Relaxed surfaces of PtBiTe (P21/m)

Miller indices refer to the conventional cell with roughly a = 7.1 Å, b = 4.1 Å, c = 5.4 Å, beta = 90.5°. A slab's termination, or an adsorbate's site, needn't be the most stable one. Unless it was free, the lattice is the bulk crystal's, which may come from another functional.

A (001) slab (6 Bi, 6 Pt and 6 Te atoms), relaxed in r2SCAN+D4:
18
Lattice="4.0695 0 0 0 7.0239 0 0 0 28.2583" pbc="T T F"
Te 3.052 4.179 7.228
Bi 1.017 0.655 7.294
Pt 1.017 5.245 8.633
Pt 3.052 1.92 8.7
Bi 3.052 6.504 10.015
Te 1.017 2.964 10.096
Te 3.052 4.239 12.711
Bi 1.017 0.704 12.752
Pt 1.017 5.297 14.104
Pt 3.052 1.951 14.154
Te 1.017 3.01 15.547
Bi 3.052 6.544 15.506
Bi 1.017 0.744 18.243
Te 3.052 4.284 18.163
Pt 3.052 2.003 19.625
Pt 1.017 5.328 19.559
Te 1.017 3.069 21.03
Bi 3.052 6.593 20.965

A (11-1) slab (10 Bi, 10 Pt and 10 Te atoms), relaxed in r2SCAN+D4:
30
Lattice="6.8224 0 0 -2.4851 7.7279 0 0 0 26.8369" pbc="T T F"
Te -1.821 5.764 7.4
Bi 6.198 1.866 7.56
Pt 3.938 3.359 7.67
Te 1.587 4.626 7.682
Bi 2.869 0.803 7.78
Pt 2.728 7.056 7.793
Bi 3.715 3.231 10.369
Pt 1.414 4.722 10.386
Te 2.511 7.17 10.374
Pt 2.656 0.7 10.545
Bi 0.322 2.174 10.592
Te -0.965 5.983 10.655
Te 2.52 0.822 13.227
Bi 1.249 4.618 13.152
Pt -1.064 6.092 13.374
Pt 0.144 2.083 13.463
Te 3.383 7.352 13.609
Bi 4.654 3.556 13.684
Te 0.046 2.192 16.182
Bi -1.242 6.001 16.245
Pt 3.246 7.475 16.292
Te 3.392 1.004 16.463
Pt 4.489 3.452 16.451
Bi 2.187 4.943 16.468
Pt 3.174 1.119 19.044
Bi 3.033 7.371 19.056
Te 4.316 3.549 19.155
Pt 1.964 4.816 19.167
Bi -0.296 6.309 19.276
Te 0.902 2.411 19.437

A (100) slab (4 Bi, 4 Pt and 4 Te atoms), relaxed in r2SCAN+D4:
12
Lattice="4.0695 0 0 0 5.4758 0 0 0 27.2551" pbc="T T F"
Te 1.017 1.431 7.389
Pt 3.052 0.118 8.366
Bi 1.017 4.062 9.386
Bi 3.052 1.333 10.81
Pt 1.017 5.356 11.967
Te 3.052 3.93 12.989
Te 1.017 1.33 14.266
Pt 3.052 5.38 15.288
Bi 1.017 3.927 16.445
Bi 3.052 1.198 17.869
Pt 1.017 5.142 18.889
Te 3.052 3.829 19.866

A (101) slab (8 Bi, 8 Pt and 8 Te atoms), relaxed in r2SCAN+D4:
24
Lattice="4.0695 0 0 0 8.9503 0 0 0 30.245" pbc="T T F"
Bi 1.017 6.506 7.331
Pt 3.052 8.279 7.858
Te 1.017 0.966 7.965
Te 3.052 3.565 9.239
Pt 1.017 5.236 9.818
Bi 3.052 7.037 10.258
Bi 1.017 0.811 11.426
Pt 3.052 2.649 11.784
Te 1.017 4.309 12.346
Te 3.052 7.012 13.617
Pt 1.017 8.694 14.055
Bi 3.052 1.598 14.362
Bi 1.017 4.26 15.883
Pt 3.052 6.114 16.19
Te 1.017 7.796 16.628
Te 3.052 1.549 17.9
Pt 1.017 3.209 18.461
Bi 3.052 5.047 18.819
Bi 1.017 7.771 19.987
Pt 3.052 0.623 20.427
Te 1.017 2.293 21.006
Te 3.052 4.892 22.28
Pt 1.017 6.529 22.387
Bi 3.052 8.302 22.914

A (201) slab (10 Bi, 10 Pt and 10 Te atoms), relaxed in r2SCAN+D4:
30
Lattice="4.0695 0 0 0 13.0709 0 0 0 26.6861" pbc="T T F"
Te 1.017 7.557 7.332
Bi 3.052 0.948 7.549
Pt 3.052 5.917 7.618
Te 3.052 10.478 7.598
Bi 1.017 4.065 7.686
Pt 1.017 12.203 7.779
Bi 3.052 5.505 10.315
Pt 3.052 10.349 10.31
Te 3.052 1.906 10.403
Pt 1.017 3.665 10.433
Te 1.017 12.069 10.41
Bi 1.017 8.465 10.474
Te 1.017 3.527 13.143
Bi 3.052 10.042 13.089
Pt 1.017 8.207 13.317
Pt 3.052 1.812 13.369
Te 3.052 6.493 13.543
Bi 1.017 13.048 13.597
Bi 3.052 1.555 16.212
Pt 3.052 6.355 16.253
Te 1.017 8.114 16.283
Te 3.052 11.022 16.276
Bi 1.017 4.514 16.371
Pt 1.017 12.742 16.376
Pt 3.052 10.887 18.907
Bi 3.052 5.955 19
Pt 1.017 4.103 19.068
Bi 1.017 9.071 19.137
Te 1.017 12.612 19.088
Te 3.052 2.463 19.354

A (401) slab (14 Bi, 14 Pt and 14 Te atoms), relaxed in r2SCAN+D4:
42
Lattice="4.0695 0 0 0 23.0702 0 0 0 27.4081" pbc="T T F"
Te 1.017 0.336 7.403
Pt 3.052 21.854 7.957
Bi 1.017 20.06 8.427
Bi 3.052 16.87 9.103
Te 1.017 5.403 9.182
Pt 3.052 3.84 9.647
Pt 1.017 15.168 9.754
Te 3.052 13.441 9.931
Bi 1.017 2.051 10.081
Te 1.017 10.429 10.552
Bi 3.052 22.11 10.656
Pt 1.017 20.345 11.193
Pt 3.052 8.98 11.363
Te 3.052 18.62 11.613
Bi 1.017 7.246 11.93
Te 1.017 15.641 12.329
Bi 3.052 4.159 12.351
Pt 3.052 13.965 12.612
Pt 1.017 2.432 12.982
Bi 1.017 12.194 13.25
Te 3.052 0.787 13.566
Te 1.017 20.879 13.842
Bi 3.052 9.472 14.159
Pt 3.052 19.234 14.426
Pt 1.017 7.701 14.796
Te 3.052 6.024 15.079
Bi 1.017 17.506 15.057
Bi 3.052 14.42 15.478
Te 1.017 3.046 15.795
Pt 1.017 12.686 16.045
Pt 3.052 1.321 16.215
Bi 1.017 22.626 16.752
Te 3.052 11.237 16.856
Bi 3.052 19.615 17.327
Te 1.017 8.225 17.477
Pt 3.052 6.498 17.654
Pt 1.017 17.825 17.761
Te 3.052 16.262 18.226
Bi 1.017 4.796 18.305
Bi 3.052 1.606 18.981
Pt 1.017 22.882 19.451
Te 3.052 21.33 20.006

A (110) slab (8 Bi, 8 Pt and 8 Te atoms), relaxed in r2SCAN+D4:
24
Lattice="5.4758 0 0 -0.0719 8.1174 0 0 0 27.4118" pbc="T T F"
Te 3.783 1.038 7.369
Bi 3.65 5.106 7.599
Pt 5.129 3.002 8.467
Pt 5.043 7.235 8.583
Te 1.272 1.089 9.425
Bi 1.07 5.117 9.459
Bi 3.888 3.016 10.905
Te 3.813 7.045 10.89
Pt 5.354 0.916 11.856
Pt 5.307 5.116 12.017
Bi 1.263 3 13.062
Te 1.302 7.129 13.08
Bi 4.069 0.993 14.35
Te 3.959 4.982 14.332
Pt -0.047 6.994 15.394
Pt -0.022 3.078 15.556
Bi 1.444 0.978 16.507
Te 1.447 5.066 16.522
Te 4.06 2.904 17.987
Bi 4.19 6.994 17.952
Pt 0.217 4.876 18.829
Pt 0.203 0.991 18.945
Bi 1.61 7.004 19.813
Te 1.549 2.956 20.043

A (011) slab (10 Bi, 10 Pt and 10 Te atoms), relaxed in r2SCAN+D4:
30
Lattice="6.8224 0 0 -0.0577 7.0237 0 0 0 30.8564" pbc="T T F"
Te 2.296 2.549 7.269
Pt 2.608 4.94 8.271
Bi 3.671 0.406 8.857
Bi 0.365 6.346 8.888
Pt 1.423 1.742 9.782
Te 5.886 2.782 10.434
Te 2.512 4.02 10.683
Pt 0.171 5.103 11.347
Bi 4.64 6.347 12.123
Bi 1.262 0.526 12.218
Pt 5.731 1.774 12.931
Te 3.371 2.802 13.764
Te 0.031 4.07 13.81
Pt 4.517 5.116 14.606
Bi 5.65 0.528 15.399
Bi 2.162 6.336 15.458
Pt 3.296 1.748 16.25
Te 0.959 2.794 17.046
Te 4.442 4.063 17.093
Pt 2.082 5.09 17.925
Bi 6.55 6.338 18.638
Bi 3.173 0.517 18.733
Pt 0.819 1.762 19.51
Te 5.301 2.844 20.173
Te 1.926 4.082 20.422
Pt 6.39 5.122 21.074
Bi 0.625 0.518 21.968
Bi 4.141 6.458 21.999
Pt 5.204 1.924 22.586
Te 5.516 4.315 23.587

A (40-1) slab (14 Bi, 14 Pt and 14 Te atoms), relaxed in r2SCAN+D4:
42
Lattice="4.0695 0 0 0 22.9333 0 0 0 26.0175" pbc="T T F"
Bi 1.017 17.103 7.363
Te 3.052 6.079 7.615
Te 1.017 20.064 7.844
Bi 3.052 9.322 8.291
Pt 1.017 4.95 8.821
Bi 1.017 11.795 8.934
Pt 3.052 16.193 8.909
Te 3.052 0.439 9.141
Pt 3.052 20.698 9.372
Te 1.017 14.974 10.115
Bi 3.052 3.789 10.244
Te 3.052 18.236 10.529
Pt 1.017 22.367 10.525
Pt 3.052 10.873 10.587
Bi 1.017 6.887 10.73
Pt 1.017 17.179 11.903
Te 1.017 9.928 12.034
Pt 3.052 5.757 12.209
Bi 3.052 21.448 12.195
Te 3.052 12.957 12.335
Bi 1.017 1.525 12.466
Bi 3.052 16.195 13.551
Te 1.017 4.764 13.683
Pt 1.017 11.963 13.809
Bi 1.017 19.206 13.823
Te 3.052 7.793 13.984
Pt 3.052 0.542 14.115
Bi 3.052 10.833 15.288
Pt 1.017 6.848 15.43
Pt 3.052 18.286 15.493
Te 1.017 22.417 15.489
Bi 1.017 13.931 15.774
Te 3.052 2.747 15.903
Pt 1.017 19.956 16.645
Te 1.017 17.282 16.877
Pt 1.017 1.527 17.108
Bi 3.052 5.925 17.084
Pt 3.052 12.771 17.197
Bi 1.017 8.398 17.727
Te 3.052 20.59 18.173
Te 1.017 11.641 18.403
Bi 3.052 0.617 18.655

A (013) slab (14 Bi, 14 Pt and 14 Te atoms), relaxed in r2SCAN+D4:
42
Lattice="7.0239 0 0 0.056 13.3803 0 0 0 27.8827" pbc="T T F"
Te 2.581 0.374 7.684
Bi 6.355 2.787 8.202
Pt 4.961 0.535 8.747
Te 2.803 4.757 8.874
Pt 1.77 2.378 9.456
Bi 6.322 6.611 9.746
Bi 0.493 13.338 9.741
Pt 5.088 4.17 10.233
Te 2.775 8.53 10.525
Te 4.012 1.793 10.795
Pt 1.735 6.082 10.981
Bi 6.315 10.382 11.44
Bi 0.501 3.674 11.491
Pt 5.053 7.929 11.833
Te 2.827 12.219 12.209
Te 4.046 5.496 12.294
Pt 1.714 9.808 12.639
Bi 6.34 0.711 13.128
Bi 0.468 7.367 13.053
Pt 5.09 11.681 13.566
Te 2.828 2.599 13.928
Te 4.028 9.245 13.955
Pt 1.766 0.162 14.317
Bi 6.388 4.477 14.83
Bi 0.516 11.133 14.755
Pt 5.142 2.036 15.244
Te 2.81 6.348 15.588
Te 4.085 13.005 15.673
Pt 1.803 3.915 16.05
Bi 0.541 1.462 16.443
Bi 6.354 8.17 16.392
Pt 5.121 5.762 16.901
Te 2.844 10.051 17.088
Te 4.081 3.314 17.357
Pt 1.768 7.673 17.649
Bi 0.533 5.233 18.136
Bi 6.419 11.886 18.141
Pt 5.086 9.466 18.427
Te 4.053 7.087 19.008
Pt 1.895 11.309 19.136
Bi 0.501 9.057 19.68
Te 4.275 11.469 20.198

A (010) slab (8 Bi, 8 Pt and 8 Te atoms), relaxed in r2SCAN+D4:
24
Lattice="5.4758 0 0 -0.0719 7.0236 0 0 0 28.7034" pbc="T T F"
Te 4.677 2.626 6.812
Bi 1.327 0.504 7.191
Pt 0.099 5.037 7.393
Bi 4.174 6.466 9.212
Pt 0.127 1.864 9.293
Te 1.568 4.125 9.324
Te 4.082 2.863 11.221
Pt 0.057 5.184 11.257
Bi 1.454 0.625 11.351
Pt 5.453 1.831 13.337
Bi 4.071 6.396 13.275
Te 1.384 4.151 13.356
Te 4.02 2.873 15.348
Bi 1.333 0.628 15.428
Pt -0.049 5.193 15.366
Pt 5.347 1.839 17.446
Bi 3.949 6.399 17.353
Te 1.322 4.161 17.482
Te 3.836 2.899 19.379
Pt 5.277 5.16 19.41
Bi 1.23 0.557 19.491
Pt 5.305 1.987 21.311
Bi 4.077 6.52 21.513
Te 0.727 4.398 21.891

A (021) slab (12 Bi, 12 Pt and 12 Te atoms), relaxed in r2SCAN+D4:
36
Lattice="7.0239 0 0 0.1121 11.6827 0 0 0 24.9884" pbc="T T F"
Te 2.584 8.11 7.036
Bi 6.579 2.695 7.278
Te 4.423 0.628 7.751
Pt 2.017 1.703 7.928
Pt 4.971 7.53 7.92
Bi 0.408 6.355 8.185
Te 2.916 3.824 9.112
Bi 6.411 9.491 9.136
Pt 5.177 2.504 9.653
Pt 1.823 8.241 9.684
Bi 0.569 1.197 10.16
Te 4.099 6.906 10.267
Te 2.904 10.305 10.956
Bi 6.415 4.494 11.066
Pt 1.838 3.224 11.503
Pt 5.207 8.974 11.567
Te 4.147 1.855 12.021
Bi 0.646 7.751 12.093
Bi 6.49 11.02 12.896
Te 2.877 5.233 12.967
Pt 1.929 9.796 13.421
Pt 5.186 3.864 13.486
Bi 0.609 2.594 13.923
Te 4.232 8.465 14.033
Te 2.925 0.182 14.721
Bi 6.455 5.891 14.829
Pt 1.847 4.584 15.335
Pt 5.313 10.53 15.304
Te 4.107 3.264 15.876
Bi 0.725 9.279 15.853
Bi 6.616 0.733 16.803
Pt 5.007 5.385 17.061
Pt 2.165 11.241 17.068
Te 2.601 6.46 17.237
Bi 0.445 4.393 17.71
Te 4.552 10.661 17.952
